Relaxed surfaces of BaSe9Sc6 (P-62m)

Miller indices refer to the conventional cell with roughly a = 6.8 Å, c = 11.0 Å. A slab's termination, or an adsorbate's site, needn't be the most stable one. Unless it was free, the lattice is the bulk crystal's, which may come from another functional.

A (0001) slab with Sc6Se9 beyond the crystal's formula (BaSc12Se18), relaxed in r2SCAN:
31
Lattice="6.7085 0 0 -3.3542 5.8097 0 0 0 33.0457" pbc="T T F"
Se 2.236 0 7.893
Se -1.118 1.937 7.893
Se 2.236 3.873 7.893
Sc 4.472 0 9.209
Sc 1.118 1.936 9.209
Sc -2.236 3.873 9.209
Se 0 0 11.029
Se 3.354 1.937 11.03
Se 0 3.873 11.03
Sc 4.474 0 12.736
Sc 1.117 1.935 12.736
Sc -2.237 3.875 12.736
Se 2.248 0 14.17
Se -1.124 1.947 14.17
Se 2.23 3.863 14.17
Ba 0 0 16.523
Se 2.248 0 18.876
Se -1.124 1.947 18.876
Se 2.23 3.863 18.876
Sc 4.474 0 20.31
Sc 1.117 1.935 20.31
Sc -2.237 3.875 20.31
Se 0 0 22.017
Se 3.354 1.937 22.016
Se 0 3.873 22.016
Sc 4.472 0 23.837
Sc 1.118 1.936 23.837
Sc -2.236 3.873 23.837
Se 2.236 0 25.153
Se -1.118 1.937 25.153
Se 2.236 3.873 25.153
